Relaxed point defects in Dy5Si2BO13 (P21/m)

Each is one defect in a periodic cell, named by the atoms that it adds and removes. Nearby atoms may have rearranged, and its site needn't be the most stable one. Unless it was free, the lattice is the bulk crystal's, which may come from another functional.

B in place of one O atom (B7Dy30O77Si12, charge -3), loosely relaxed in r2SCAN:
126
Lattice="-9.1554 -6.7213 -0.0571 4.5052 -6.7213 -7.9761 4.6501 -6.7213 8.0333" pbc="T T T"
O -2.69 -12.998 -6.055
O -2.504 -10.449 -5.861
O 1.555 -8.408 -5.479
O 3.844 -7.165 -5.453
Dy -0.035 -10.108 -5.398
O 3.87 -9.777 -5.22
Si -2.589 -11.808 -4.944
Si 3.045 -8.433 -4.844
O 1.511 -5.054 -4.786
B 2.113 -13.108 -4.237
O -1.142 -11.918 -4.213
O -0.778 -8.325 -4.04
O -3.362 -15.003 -3.879
O -0.671 -14.978 -3.904
O -3.855 -11.796 -3.944
O -3.492 -8.333 -3.825
O 0.916 -10.352 -3.244
O 3.091 -8.331 -3.223
Si 1.484 -5.025 -3.16
Si -2.056 -8.37 -3.068
Si -1.995 -15.011 -3.004
Si 1.634 -11.846 -3.021
Dy 4.701 -10.115 -2.661
O 0.652 -3.718 -2.68
O 0.701 -6.319 -2.59
Dy 4.25 -13.413 -2.485
Dy -4.579 -10.072 -2.519
O 2.975 -5.002 -2.529
Dy -4.597 -13.444 -2.436
Dy -4.59 -6.712 -2.372
O -2.137 -9.731 -2.173
O -2.103 -16.382 -2.124
O 3.022 -11.413 -2.113
Dy 1.14 -14.881 -1.964
Dy 1.166 -8.441 -2.013
O -2.133 -7.107 -2.03
O -2.126 -13.781 -1.947
O 0.699 -12.516 -1.795
Dy -1.188 -5.05 -1.767
Dy 1.101 -1.654 -1.816
Dy 7.951 -11.759 -1.69
Dy -1.281 -11.652 -1.386
O -3.859 -11.76 -1.181
O 5.552 -11.799 -1.246
O -3.775 -4.959 -1.211
O 4.772 -15.224 -1.021
O 4.764 -8.589 -1.043
O -4.318 -8.456 -0.927
O -6.418 -9.609 -0.757
O 2.813 -13.887 -0.676
O -6.349 -7.19 -0.727
O 2.933 -7.098 -0.713
O 2.547 -16.238 -0.508
O 2.469 -9.406 -0.392
O -0.122 -8.657 -0.368
B 3.515 -15.155 -0.226
B -5.639 -8.443 -0.239
B 3.523 -8.393 -0.215
O -0.125 -15.049 -0.094
O 0.063 -18.418 0.028
Dy 2.276 -18.431 0.009
Dy -2.316 -15.149 0.043
Dy 2.183 -11.726 -0.012
O 0.084 -5.087 -0.017
Dy 2.284 -5.042 -0.034
O -0.069 -1.798 0.004
Dy -2.318 -1.715 -0.007
Dy -2.199 -8.407 0.098
B -3.546 -11.761 0.249
B 5.64 -11.774 0.212
B -3.569 -5.006 0.234
O 0.074 -11.453 0.391
O -2.541 -10.706 0.479
O -2.846 -6.246 0.616
O -2.889 -13.038 0.698
O 6.353 -13.009 0.735
O 6.436 -10.595 0.703
O -2.764 -3.853 0.773
O 4.333 -11.725 0.926
O -4.791 -11.619 1.041
O -4.844 -5 0.998
O 3.821 -15.139 1.214
O -5.547 -8.475 1.222
O 3.933 -8.397 1.184
Dy 1.076 -8.61 1.53
Dy 1.201 -15.166 1.636
Dy -7.949 -8.423 1.701
O -0.75 -7.446 1.848
Dy 8.042 -11.795 1.881
O 2.083 -6.423 1.933
Dy -1.156 -5.196 1.87
O 2.132 -13.093 2.012
Dy -1.144 -11.681 2.056
O 2.059 -3.831 2.115
O 2.191 -10.479 2.2
O -3.02 -8.728 2.298
Dy -4.543 -13.458 2.389
Dy 4.613 -13.45 2.408
Dy -4.441 -6.781 2.407
O -2.941 -15.169 2.504
O -0.663 -13.853 2.545
Dy 4.593 -10.092 2.509
O -0.632 -16.449 2.634
Dy -4.695 -10.087 2.669
O -0.624 -9.659 2.823
Si 1.971 -5.205 3.006
Si -1.443 -15.132 3.137
Si 2.069 -11.852 3.065
Si -1.653 -8.15 3.132
O -3.08 -11.786 3.246
O 3.492 -11.891 3.844
O 0.663 -5.209 3.93
O 3.355 -5.205 3.868
O 0.778 -11.884 4.02
O 3.92 -8.37 3.967
O 1.224 -8.164 4.216
O -1.496 -15.098 4.765
O -1.505 -8.625 4.803
Si -3.035 -11.696 4.873
Si 2.651 -8.338 4.966
O -3.914 -10.391 5.257
Dy 0.12 -10.031 5.26
O -3.794 -12.987 5.477
O -1.528 -11.688 5.48
O 2.52 -9.726 5.843
O 2.826 -7.211 6.119

B in place of one O atom (B7Dy30O77Si12, charge +2, atomic moments summing to 0.7 μB), loosely relaxed in r2SCAN:
126
Lattice="-9.1554 -6.7213 -0.0571 4.5052 -6.7213 -7.9761 4.6501 -6.7213 8.0333" pbc="T T T"
O -2.611 -13.017 -5.985
O -2.568 -10.432 -6.005
Dy -0.082 -10.064 -5.684
O 3.86 -9.655 -5.556
O 1.569 -8.437 -5.581
Dy 0.126 -6.727 -5.395
O 3.793 -7.043 -5.139
Si -2.621 -11.714 -5.007
Si 3.032 -8.456 -4.868
O 1.558 -4.85 -4.775
O 1.462 -11.501 -4.586
O -1.174 -11.717 -4.248
O -0.862 -15.166 -4.136
O -0.595 -8.57 -3.953
O -3.818 -11.717 -3.936
O 5.63 -8.524 -3.795
O -3.291 -8.145 -3.828
O 2.931 -8.618 -3.25
Si 1.527 -4.983 -3.162
Si -2.082 -15.21 -3.104
Si 1.425 -11.763 -2.983
Si -1.91 -8.44 -3.017
O 0.773 -6.387 -2.875
O 0.594 -13.111 -2.664
Dy -4.699 -6.695 -2.598
Dy 4.509 -6.745 -2.563
Dy -4.591 -10.063 -2.466
O 2.986 -5.02 -2.467
O 0.632 -3.795 -2.529
Dy 4.562 -13.461 -2.396
O 2.937 -11.793 -2.403
Dy 4.555 -10.114 -2.364
O -2.114 -16.458 -2.052
O -2.183 -13.906 -2.138
O -2.249 -9.78 -2.147
O 0.605 -10.613 -2.043
Dy -1.48 -11.852 -1.94
Dy -8.024 -8.393 -1.886
Dy 1.16 -8.337 -1.911
O -1.66 -7.318 -1.854
Dy 1.157 -15.126 -1.811
Dy -1.201 -5.097 -1.813
Dy 7.977 -11.783 -1.746
O -3.788 -11.811 -1.237
O -3.667 -5.175 -1.23
O 5.359 -11.813 -1.092
O -4.284 -8.331 -1.04
O 4.828 -8.315 -0.987
O 4.862 -15.11 -0.859
O -6.321 -9.601 -0.754
O -6.372 -7.178 -0.801
O 2.809 -13.891 -0.726
O 2.885 -9.621 -0.683
O 2.69 -7.217 -0.71
O 2.802 -16.3 -0.625
B 0.142 -10.543 -0.411
B -5.599 -8.359 -0.309
B 3.54 -15.064 -0.173
B 3.554 -8.375 -0.233
O -0.004 -9.126 -0.125
O 0.048 -18.438 -0.015
Dy -2.283 -15.124 -0.009
O -0.07 -14.931 -0.016
Dy 2.467 -11.747 -0.003
Dy -2.323 -8.449 0.048
O 0.029 -5.232 -0.003
Dy 2.258 -5.042 -0.023
Dy -2.205 -1.704 0.042
O -0.009 -1.607 -0.008
B -3.572 -11.79 0.207
B -3.553 -5.125 0.224
B 5.642 -11.792 0.336
O -2.678 -12.927 0.605
O -2.915 -10.528 0.688
O 6.357 -10.545 0.738
O -2.807 -3.892 0.67
O 6.435 -12.968 0.8
O -2.837 -6.306 0.8
O -4.87 -5.088 0.915
O -4.851 -11.869 0.952
O 4.357 -11.823 1.122
O -5.416 -8.358 1.136
O 3.761 -8.346 1.207
O 3.654 -14.968 1.292
Dy -7.921 -8.408 1.724
Dy -1.093 -18.453 1.813
Dy 1.184 -15.034 1.793
Dy -1.131 -11.778 1.769
Dy 1.24 -8.441 1.83
Dy -1.165 -5.058 1.822
O 1.677 -12.811 1.87
O 2.071 -3.792 2.011
O 2.066 -6.364 2.074
O 2.256 -10.361 2.218
O -2.965 -15.101 2.448
Dy -4.588 -10.099 2.393
O -0.681 -7.207 2.439
Dy 4.595 -10.055 2.484
O -2.993 -8.445 2.519
Dy -4.558 -6.732 2.467
O -0.614 -16.351 2.573
O -0.665 -9.757 2.59
Dy 4.586 -6.727 2.568
O -0.715 -13.746 2.778
Si -1.498 -15.115 3.138
Si 1.973 -11.734 3.061
Si -1.48 -8.457 3.113
Si 1.987 -5.059 3.05
O -2.963 -11.721 3.178
O 3.394 -12.007 3.809
O 3.424 -5.038 3.821
O 3.905 -8.428 4.021
O 0.712 -5.056 4.039
O 0.776 -11.679 4.127
O 1.199 -8.4 4.218
O -1.464 -8.393 4.74
O -1.517 -15.209 4.76
Si -3.013 -11.72 4.805
Si 2.631 -8.42 4.999
O -3.816 -13.055 5.272
O -3.853 -10.444 5.338
O -1.551 -11.703 5.521
Dy 0.088 -10.089 5.626
O 2.549 -9.712 5.999
O 2.576 -7.133 6.002
Dy -2.269 -11.758 7.931

B in place of one O atom (B7Dy30O77Si12, charge +4, atomic moments summing to 0.6 μB), loosely relaxed in r2SCAN:
126
Lattice="-9.1554 -6.7213 -0.0571 4.5052 -6.7213 -7.9761 4.6501 -6.7213 8.0333" pbc="T T T"
O -2.598 -13.015 -5.983
O -2.535 -10.422 -5.966
Dy -0.099 -10.063 -5.684
O 1.585 -8.498 -5.582
Dy 0.201 -6.721 -5.388
O 3.895 -9.757 -5.309
O 3.776 -7.098 -5.118
Si -2.621 -11.723 -4.987
Si 3.01 -8.502 -4.811
O 1.425 -11.563 -4.603
O -1.194 -11.752 -4.193
O -0.79 -15.097 -4.057
O -3.864 -11.743 -3.963
O -0.572 -8.542 -3.956
O -3.281 -8.08 -3.856
O 5.67 -8.434 -3.811
O 2.871 -8.588 -3.172
Si 1.555 -4.903 -3.201
Si -2.059 -15.159 -3.086
Si 1.4 -11.716 -2.987
Si -1.917 -8.423 -3.05
O 0.743 -6.274 -2.929
O 0.578 -3.69 -2.753
Dy 4.604 -10.152 -2.6
Dy -4.734 -6.723 -2.593
Dy 4.5 -6.744 -2.616
O 0.574 -13.015 -2.501
Dy -4.595 -10.084 -2.462
Dy 4.531 -13.496 -2.435
O 2.916 -11.696 -2.418
O 2.953 -5.003 -2.412
O -2.282 -9.788 -2.224
O -2.168 -16.473 -2.123
O -2.2 -13.905 -2.062
O 0.536 -10.501 -2.137
Dy 1.011 -8.138 -1.986
Dy -1.482 -11.827 -1.899
Dy -8.036 -8.363 -1.861
O -1.594 -7.338 -1.861
Dy -1.151 -18.475 -1.762
Dy 1.142 -15.114 -1.829
Dy -1.23 -5.069 -1.84
O -3.647 -5.178 -1.262
O -3.802 -11.894 -1.24
O 5.07 -11.806 -1.011
O 4.686 -8.484 -0.994
O -4.298 -8.37 -1.031
O 4.848 -15.144 -0.881
O 2.801 -13.946 -0.794
O -6.367 -7.189 -0.782
O -6.361 -9.6 -0.727
O 2.703 -7.22 -0.671
O 2.788 -16.319 -0.615
B 0.64 -10.196 -0.618
O 1.968 -9.919 -0.302
B -5.611 -8.378 -0.29
B 3.534 -15.102 -0.197
O -0.159 -9.083 -0.229
B 3.688 -8.064 -0.126
O 0.072 -5.201 -0.074
O 0.113 -18.538 -0.029
Dy -2.27 -15.207 0
O -0.088 -14.993 -0.022
Dy 2.783 -11.924 -0.004
Dy -2.345 -8.47 0.032
Dy 2.296 -4.98 0.024
Dy -2.24 -1.7 0.02
O -0.039 -1.689 0.031
B -3.509 -11.843 0.202
B -3.527 -5.12 0.197
B 5.678 -11.785 0.345
O -2.611 -10.693 0.502
O 6.604 -10.676 0.509
O -2.767 -3.896 0.636
O -2.758 -13.055 0.688
O 6.379 -13.024 0.784
O -2.822 -6.307 0.768
O -4.839 -5.074 0.903
O -4.769 -11.752 0.983
O -5.418 -8.383 1.16
O 3.767 -8.34 1.212
O 3.643 -14.918 1.275
O 4.476 -11.681 1.275
Dy -7.93 -8.403 1.734
Dy -1.039 -18.5 1.789
Dy 1.168 -15.036 1.793
O 1.553 -12.676 1.766
Dy 1.276 -8.46 1.785
Dy -1.153 -5.077 1.768
Dy -1.115 -11.829 1.862
O 2.1 -6.357 2.025
O 2.084 -3.785 2.069
O -2.975 -8.491 2.443
O -0.678 -7.215 2.381
Dy -4.541 -6.716 2.427
O -2.972 -15.208 2.452
Dy -4.46 -13.411 2.516
O 2.299 -10.274 2.464
Dy -4.603 -10.076 2.504
O -0.619 -9.761 2.545
O -0.581 -16.397 2.574
O -0.747 -13.812 2.782
Dy 4.547 -10.041 2.784
Si -1.503 -15.196 3.146
Si 1.924 -11.736 3.066
Si -1.463 -8.472 3.061
Si 2.036 -5.101 3.052
O -2.915 -11.686 3.195
O 6.288 -11.556 3.222
O 3.317 -12.15 3.805
O 3.47 -5.063 3.82
O 3.879 -8.272 4.036
O 0.682 -11.725 4.086
O 0.782 -5.136 4.065
O 1.168 -8.33 4.21
O -1.494 -8.399 4.689
O -1.525 -15.265 4.77
Si -2.999 -11.707 4.827
Si 2.594 -8.337 4.992
O -3.791 -13.048 5.27
O -3.874 -10.434 5.311
O -1.551 -11.693 5.556
Dy 0.083 -10.087 5.587
O 2.548 -9.675 5.938
O 2.52 -7.073 6.032
Dy -2.23 -11.762 7.941

B in place of one O atom (B7Dy30O77Si12, charge -2, atomic moments summing to 0.6 μB), loosely relaxed in r2SCAN:
126
Lattice="-9.1554 -6.7213 -0.0571 4.5052 -6.7213 -7.9761 4.6501 -6.7213 8.0333" pbc="T T T"
Dy 2.188 -8.428 -7.983
O -2.629 -13.018 -6.038
O -2.509 -10.457 -5.861
O 1.556 -8.401 -5.486
O 3.854 -7.167 -5.452
Dy -0.045 -10.09 -5.408
O 3.856 -9.783 -5.21
Si -2.575 -11.81 -4.937
Si 3.042 -8.428 -4.84
O 1.5 -5.062 -4.783
B 2.123 -13.05 -4.305
O -1.123 -11.9 -4.21
O -0.777 -8.318 -4.045
O -3.341 -15.009 -3.883
O -0.635 -14.953 -3.898
O -3.839 -11.811 -3.94
O -3.485 -8.33 -3.821
O 0.953 -10.32 -3.259
O 3.093 -8.325 -3.22
Si 1.484 -5.021 -3.157
Si -2.048 -8.367 -3.065
Si -1.972 -15.009 -3.009
Si 1.666 -11.79 -3.024
Dy 4.723 -10.103 -2.66
O 0.65 -3.711 -2.689
O 0.695 -6.305 -2.572
Dy -4.577 -10.074 -2.532
O 2.978 -5.003 -2.532
Dy -4.593 -13.446 -2.442
Dy 4.295 -13.417 -2.447
Dy -4.587 -6.714 -2.367
O -2.117 -9.73 -2.172
O -2.083 -16.379 -2.125
O 3.037 -11.412 -2.112
Dy 1.174 -8.416 -1.988
O -2.125 -7.109 -2.023
Dy 1.117 -14.974 -1.859
O -2.112 -13.789 -1.941
O 0.72 -12.6 -1.922
Dy -1.2 -5.041 -1.791
Dy 1.102 -1.659 -1.815
Dy 7.948 -11.766 -1.686
Dy -1.284 -11.682 -1.442
O -3.85 -11.763 -1.186
O 5.548 -11.789 -1.239
O -3.759 -4.953 -1.222
O 4.764 -15.228 -1.021
O 4.768 -8.586 -1.039
O -4.317 -8.465 -0.929
O -6.42 -9.618 -0.762
O 2.814 -13.887 -0.677
O -6.347 -7.197 -0.712
O 2.926 -7.102 -0.712
O 2.545 -16.24 -0.51
O 2.478 -9.414 -0.394
O -0.105 -8.651 -0.331
B 3.514 -15.154 -0.219
B -5.639 -8.458 -0.246
B 3.525 -8.396 -0.214
O 0.06 -18.435 0.04
Dy 2.262 -18.441 0.007
O -0.127 -15.091 -0.047
Dy 2.193 -11.73 -0.004
O 0.069 -5.07 -0.015
Dy 2.29 -5.042 -0.03
O -0.079 -1.796 0.002
Dy -2.334 -15.148 0.052
Dy -2.192 -8.416 0.088
B -3.542 -11.758 0.245
B 5.637 -11.766 0.22
B -3.569 -4.997 0.221
O 0.061 -11.552 0.312
O -2.537 -10.702 0.475
O -2.861 -6.247 0.618
O -2.891 -13.035 0.703
O 6.349 -13.003 0.736
O 6.43 -10.59 0.714
O -2.764 -3.85 0.77
O 4.328 -11.721 0.932
O -4.79 -11.613 1.038
O -4.849 -4.982 0.977
O 3.817 -15.139 1.216
O -5.546 -8.499 1.218
O 3.924 -8.394 1.188
Dy 1.106 -8.575 1.551
Dy 1.194 -15.167 1.705
Dy -7.956 -8.428 1.7
Dy -1.139 -5.164 1.809
Dy 8.032 -11.793 1.894
O -0.732 -7.413 1.886
O 2.085 -6.415 1.936
O 2.128 -13.095 2.018
Dy -1.144 -11.695 2.02
O 2.046 -3.829 2.118
O 2.162 -10.487 2.181
O -3.027 -8.701 2.301
Dy -4.508 -6.779 2.319
Dy -4.544 -13.453 2.394
Dy 4.612 -13.445 2.411
O -2.947 -15.17 2.511
O -0.669 -13.861 2.548
Dy 4.586 -10.088 2.518
O -0.64 -16.46 2.685
Dy -4.687 -10.092 2.673
O -0.643 -9.66 2.809
Si 1.965 -5.201 3.013
Si 2.056 -11.85 3.066
Si -1.643 -8.166 3.118
Si -1.455 -15.131 3.153
O -3.066 -11.785 3.25
O 3.482 -11.878 3.842
O 0.653 -5.218 3.935
O 3.352 -5.194 3.87
O 0.766 -11.881 4.022
O 3.901 -8.365 3.962
O 1.203 -8.17 4.212
O -1.498 -15.08 4.78
O -1.537 -8.587 4.791
Si -3.032 -11.71 4.877
Si 2.635 -8.338 4.96
O -3.908 -10.406 5.278
Dy 0.099 -10.032 5.255
O -3.803 -12.996 5.478
O -1.533 -11.693 5.504
O 2.508 -9.722 5.839
O 2.78 -7.201 6.109

B in place of one O atom (B7Dy30O77Si12, charge -4, atomic moments summing to 0.8 μB), loosely relaxed in r2SCAN:
126
Lattice="-9.1554 -6.7213 -0.0571 4.5052 -6.7213 -7.9761 4.6501 -6.7213 8.0333" pbc="T T T"
O -2.784 -12.963 -6.089
O -2.513 -10.441 -5.854
O 1.557 -8.42 -5.483
Dy -0.033 -10.135 -5.417
O 3.833 -7.168 -5.443
O 3.872 -9.78 -5.197
Si -2.616 -11.805 -4.954
Si 3.039 -8.439 -4.836
O 1.505 -5.06 -4.767
O -1.176 -11.947 -4.22
B 2.237 -13.24 -4.1
O -0.751 -8.319 -3.999
O -3.351 -14.987 -3.881
O -0.648 -14.949 -3.875
O -3.876 -11.788 -3.941
O -3.485 -8.326 -3.812
O 0.942 -10.372 -3.252
O 3.087 -8.327 -3.215
Si -2.048 -8.37 -3.055
Si 1.475 -5.023 -3.141
Si -1.987 -14.99 -2.998
Si 1.674 -11.868 -3.045
Dy 4.709 -10.116 -2.655
O 0.647 -3.716 -2.66
O 0.699 -6.311 -2.552
Dy 4.258 -13.439 -2.483
Dy -4.572 -10.072 -2.505
O 2.969 -4.994 -2.512
Dy -4.59 -6.726 -2.376
Dy 4.554 -6.717 -2.372
O -2.144 -9.742 -2.176
O -2.105 -16.366 -2.122
O 3.042 -11.41 -2.111
Dy 1.17 -14.866 -2.007
Dy 1.148 -8.458 -2.033
O -2.118 -7.12 -2.001
O -2.143 -13.766 -1.938
O 0.7 -12.51 -1.827
Dy 1.103 -1.65 -1.813
Dy 7.941 -11.746 -1.713
Dy -1.2 -5.042 -1.715
Dy -1.27 -11.654 -1.4
O -3.727 -4.993 -1.27
O -3.86 -11.757 -1.176
O 5.558 -11.775 -1.228
O 4.751 -15.271 -1.039
O 4.762 -8.579 -1.035
O -4.322 -8.455 -0.913
O 2.829 -13.879 -0.687
O -6.428 -9.6 -0.734
O -6.358 -7.188 -0.742
O 2.926 -7.092 -0.703
O 2.485 -16.207 -0.453
O 2.467 -9.404 -0.4
O -0.119 -8.699 -0.374
B 3.506 -15.157 -0.228
B -5.646 -8.424 -0.223
B 3.516 -8.388 -0.215
O -0.14 -15.021 -0.113
O 0.019 -18.39 0.014
Dy 2.246 -18.424 -0.003
Dy -2.31 -15.142 0.047
Dy 2.185 -11.734 -0.029
O 0.074 -5.073 0.023
Dy 2.257 -5.036 -0.019
O -0.078 -1.771 0.002
Dy -2.189 -8.4 0.114
B 5.632 -11.764 0.226
B -3.582 -4.992 0.189
B -3.543 -11.751 0.252
O 0.075 -11.504 0.379
O -2.522 -10.71 0.471
O -2.862 -6.232 0.632
O -2.757 -3.828 0.645
O -2.899 -13.036 0.707
O 6.344 -13 0.747
O 6.407 -10.58 0.741
O 4.321 -11.728 0.934
O -4.879 -4.977 0.894
O -4.784 -11.592 1.045
O 3.838 -15.119 1.196
O -5.557 -8.427 1.234
O 3.912 -8.396 1.191
Dy 1.089 -8.591 1.52
Dy 1.214 -15.177 1.586
Dy -7.953 -8.41 1.703
O -0.761 -7.457 1.83
Dy 8.037 -11.803 1.883
O 2.103 -6.41 1.94
Dy -1.258 -5.184 1.929
O 2.141 -13.106 2
Dy -1.137 -11.697 2.05
O 2.066 -3.812 2.121
O 2.187 -10.486 2.191
O -2.997 -8.742 2.302
Dy 4.605 -13.468 2.413
Dy -4.544 -13.442 2.383
Dy -4.347 -6.709 2.449
O -2.943 -15.165 2.502
O -0.665 -13.862 2.534
Dy 4.592 -10.094 2.503
O -0.633 -16.452 2.611
Dy -4.701 -10.045 2.672
O -0.579 -9.673 2.791
Si 1.975 -5.188 3.007
Si -1.44 -15.14 3.127
Si 2.07 -11.865 3.051
Si -1.61 -8.212 3.149
O -3.067 -11.779 3.251
O 3.482 -11.895 3.85
O 3.37 -5.188 3.856
O 0.762 -11.916 3.983
O 3.935 -8.356 3.968
O 0.693 -5.199 3.96
O 1.234 -8.179 4.193
O -1.494 -15.117 4.756
O -1.516 -8.792 4.811
Si -3.029 -11.688 4.876
Si 2.658 -8.329 4.954
Dy 0.167 -10.068 5.23
O -3.923 -10.394 5.26
O -3.791 -12.98 5.483
O -1.525 -11.695 5.498
O 2.541 -9.712 5.836
O 2.801 -7.193 6.102
Dy 2.312 -8.436 8.01
